Relaxed crystal structures

YCoB2 (Pnma), relaxed in r2SCAN:
{"group": "Pnma", "cell": {"a": 5.766, "b": 5.222, "c": 6.096}, "sites": [["Y", "4c", 0.0053, 0.25, 0.6571], ["Co", "4c", 0.1824, 0.25, 0.1805], ["B", "8d", 0.3749, 0.0884, 0.4576]]}

YCo4B4 (P42/n), relaxed in r2SCAN:
{"group": "P4_2/n", "origin": 2, "cell": {"a": 6.906, "c": 3.775}, "sites": [["Y", "2b", 0.25, 0.25, 0.75], ["Co", "8g", 0.6086, 0.1323, 0.3582], ["B", "8g", 0.5483, 0.4122, 0.3545]]}

YCoAl4 (Pmma), relaxed in r2SCAN:
{"group": "Pmma", "cell": {"a": 7.595, "b": 3.971, "c": 6.7}, "sites": [["Y", "2e", 0.25, 0, 0.3853], ["Co", "2e", 0.25, 0, 0.8117], ["Al", "2a", 0, 0, 0], ["Al", "2f", 0.25, 0.5, 0.0431], ["Al", "4j", 0.0694, 0.5, 0.6958]]}

YCo2Al5 (Immm), relaxed in r2SCAN:
{"group": "Immm", "cell": {"a": 7.01, "b": 9.434, "c": 3.894}, "sites": [["Y", "2a", 0, 0, 0], ["Co", "4h", 0, 0.26, 0.5], ["Al", "8n", 0.1895, 0.3384, 0], ["Al", "2b", 0, 0.5, 0.5]]}

YCoSi3 (I4mm), relaxed in r2SCAN:
{"group": "I4mm", "cell": {"a": 4.037, "c": 9.49}, "sites": [["Y", "2a", 0, 0, 0], ["Co", "2a", 0, 0, 0.6561], ["Si", "2a", 0, 0, 0.4246], ["Si", "4b", 0, 0.5, 0.2575]]}

YCoSi3 (Cmcm), relaxed in r2SCAN:
{"group": "Cmcm", "cell": {"a": 5.755, "b": 9.435, "c": 5.735}, "sites": [["Y", "4c", 0, 0.2574, 0.25], ["Co", "4c", 0, 0.8781, 0.25], ["Si", "4c", 0, 0.6423, 0.25], ["Si", "8e", 0.2237, 0, 0]]}

YCoSi3 (I4mm), relaxed in PBEsol:
{"group": "I4mm", "cell": {"a": 4.019, "c": 9.44}, "sites": [["Y", "2a", 0, 0, 0], ["Co", "2a", 0, 0, 0.6558], ["Si", "2a", 0, 0, 0.4244], ["Si", "4b", 0, 0.5, 0.257]]}

YCoSi2 (Cmcm), relaxed in PBEsol:
{"group": "Cmcm", "cell": {"a": 3.814, "b": 10.39, "c": 6.285}, "sites": [["Y", "4c", 0, 0.0626, 0.25], ["Co", "4c", 0, 0.793, 0.25], ["Si", "8f", 0, 0.3348, 0.0534]]}

YCo2Si5 (P4mm), relaxed in r2SCAN:
{"group": "P4mm", "cell": {"a": 3.95, "c": 7.34}, "sites": [["Y", "1b", 0.5, 0.5, 0.32], ["Co", "1a", 0, 0, 0.4942], ["Co", "1b", 0.5, 0.5, 0.839], ["Si", "1a", 0, 0, 0.1986], ["Si", "2c", 0.5, 0, -0.0086], ["Si", "2c", 0.5, 0, 0.6483]]}

Y2Co3Si8 (I4mm), relaxed in r2SCAN:
{"group": "I4mm", "cell": {"a": 3.981, "c": 24.2}, "sites": [["Y", "2a", 0, 0, 0.5964], ["Y", "2a", 0, 0, 0.2954], ["Co", "2a", 0, 0, 0.1546], ["Co", "2a", 0, 0, 0.8517], ["Co", "2a", 0, 0, 0.4559], ["Si", "2a", 0, 0, 0.0633], ["Si", "2a", 0, 0, 0.7626], ["Si", "4b", 0, 0.5, 0.0007], ["Si", "4b", 0, 0.5, 0.1964], ["Si", "4b", 0, 0.5, 0.397]]}

Y3Co4Si11 (P4mm), relaxed in r2SCAN:
{"group": "P4mm", "cell": {"a": 3.997, "c": 16.848}, "sites": [["Y", "1b", 0.5, 0.5, 0.1375], ["Y", "1a", 0, 0, 0.4192], ["Y", "1b", 0.5, 0.5, 0.7068], ["Co", "1a", 0, 0, 0.2222], ["Co", "1b", 0.5, 0.5, 0.506], ["Co", "1a", 0, 0, 0.7884], ["Co", "1b", 0.5, 0.5, 0.9376], ["Si", "1a", 0, 0, 0.091], ["Si", "1b", 0.5, 0.5, 0.3757], ["Si", "1a", 0, 0, 0.6604], ["Si", "2c", 0.5, 0, 0.0016], ["Si", "2c", 0.5, 0, 0.281], ["Si", "2c", 0.5, 0, 0.5652], ["Si", "2c", 0.5, 0, 0.853]]}
